Relaxed structures: Fm-3m RbCl(110) on Fddd BaAu2P4(001)

2 cells of RbCl(110) on 2 of BaAu2P4(001), with [001] along [100]; the film is strained by −0.5% and −4.0% in the plane and +2.8% along its normal. The learned potential PET-MAD placed the film on the substrate, for up to three pairs of terminations. DFT then relaxed up to 6 Å on each side of the interface, with the rest of the substrate held and the rest of the film rigid, and the same atoms of each slab alone.

The interface (20 Au, 10 Ba, 16 Cl, 40 P and 16 Rb atoms), relaxed in r2SCAN+rVV10:
102
Lattice="-3.8524 5.2573 0 -7.1747 -5.2573 0 0 0 57.6" pbc="T T F"
Au -11.014 -0.011 6.606
Au -5.5 -0.011 6.606
P -7.302 -2.954 6.811
P -5.344 -2.332 6.789
P -5.641 2.303 6.811
P -3.683 2.925 6.789
Ba -8.258 -0.003 8.4
Ba -2.744 -0.003 8.4
P -6.936 -3.549 10.154
P -5.746 -1.706 10.154
P -5.275 1.708 10.154
P -4.085 3.551 10.154
Au -9.098 -2.628 10.303
Au -7.436 2.629 10.303
Au -8.27 0 12.01
Au -2.757 0 12.01
P -6.584 -4.333 12.191
P -6.104 -0.924 12.191
P -4.923 0.924 12.191
P -4.443 4.333 12.191
Ba -3.587 -2.629 13.902
Ba -1.926 2.629 13.902
P -6.573 -0.285 15.613
P -1.059 -0.285 15.613
P -9.968 0.285 15.613
P -4.454 0.285 15.613
Au -6.344 -2.629 15.794
Au -4.683 2.629 15.794
Au -3.587 -2.629 17.475
Au -1.926 2.629 17.475
P -9.329 -0.285 17.656
P -3.816 -0.285 17.656
P -7.211 0.285 17.656
P -1.698 0.285 17.656
Ba -6.344 -2.629 19.367
Ba -4.683 2.629 19.367
P -8.861 -0.924 21.079
P -3.348 -0.924 21.079
P -7.679 0.924 21.079
P -2.166 0.924 21.079
Au -5.514 0 21.259
Au 0 0 21.259
Au -6.344 -2.629 22.941
Au -4.683 2.629 22.941
P -8.51 -1.705 23.122
P -2.996 -1.705 23.122
P -8.031 1.704 23.122
P -2.517 1.704 23.122
Ba -5.514 0 24.833
Ba 0 0 24.833
P -4.647 -2.914 26.544
P -8.042 -2.344 26.544
P -2.985 2.344 26.544
P -6.381 2.914 26.544
Au -8.27 0 26.725
Au -2.757 0 26.725
Au -0.083 0.066 28.395
Au -5.368 -0.011 28.475
P -7.41 -2.874 28.594
P -5.265 -2.341 28.631
P -5.823 2.284 28.561
P -3.767 3.001 28.554
Ba -8.233 -0.115 30.164
Ba -2.506 -0.599 30.758
P -3.651 2.795 30.899
P -5.36 -2.376 31.434
Au -8.621 -3.045 31.53
P -4.867 1.231 31.703
Au -7.052 2.039 32.118
P -6.559 -3.878 32.219
Cl -1.869 -0.655 33.928
Rb -5.817 -1.005 34.5
Rb -3.141 2.355 34.483
Cl -7.901 1.38 34.753
Cl -8.128 -2.07 36.734
Rb -10.149 0.544 36.735
Rb -6.485 3.256 36.826
Cl -4.508 0.664 36.873
Rb -6.358 -0.696 39.171
Cl -8.284 1.932 39.171
Rb -2.771 1.932 39.171
Cl -4.697 4.561 39.171
Cl -8.152 -2.011 41.552
Rb -10.078 0.618 41.552
Cl -4.564 0.618 41.552
Rb -6.49 3.247 41.552
Rb -6.358 -0.696 43.934
Cl -8.284 1.932 43.934
Rb -2.771 1.932 43.934
Cl -4.697 4.561 43.934
Cl -8.152 -2.011 46.315
Rb -10.078 0.618 46.315
Cl -4.564 0.618 46.315
Rb -6.49 3.247 46.315
Rb -6.352 -0.693 48.721
Cl -8.287 1.932 48.745
Rb -2.765 1.935 48.721
Cl -4.699 4.56 48.745
Cl -8.144 -2.005 51.023
Rb -10.083 0.615 51.014
Cl -4.557 0.624 51.023
Rb -6.496 3.243 51.014

The strained slab of Fm-3m RbCl(110) alone (16 Cl and 16 Rb atoms), relaxed in r2SCAN+rVV10:
32
Lattice="-3.8524 5.2573 0 -7.1747 -5.2573 0 0 0 30.24" pbc="T T F"
Cl -8.275 1.888 6.83
Cl -4.714 4.554 6.832
Rb -6.371 -0.761 6.865
Rb -2.805 1.906 6.863
Cl -8.179 -2.042 9.142
Rb -10.082 0.595 9.128
Cl -4.588 0.587 9.131
Rb -6.501 3.221 9.135
Rb -6.378 -0.716 11.558
Cl -8.304 1.912 11.558
Rb -2.791 1.912 11.558
Cl -4.717 4.541 11.558
Cl -8.172 -2.031 13.939
Rb -10.098 0.598 13.939
Cl -4.584 0.598 13.939
Rb -6.511 3.227 13.939
Rb -6.378 -0.716 16.321
Cl -8.304 1.912 16.321
Rb -2.791 1.912 16.321
Cl -4.717 4.541 16.321
Cl -8.172 -2.031 18.702
Rb -10.098 0.598 18.702
Cl -4.584 0.598 18.702
Rb -6.511 3.227 18.702
Rb -6.372 -0.713 21.108
Cl -8.307 1.912 21.132
Rb -2.785 1.915 21.108
Cl -4.72 4.54 21.132
Cl -8.164 -2.025 23.411
Rb -10.103 0.595 23.402
Cl -4.577 0.604 23.411
Rb -6.516 3.223 23.402
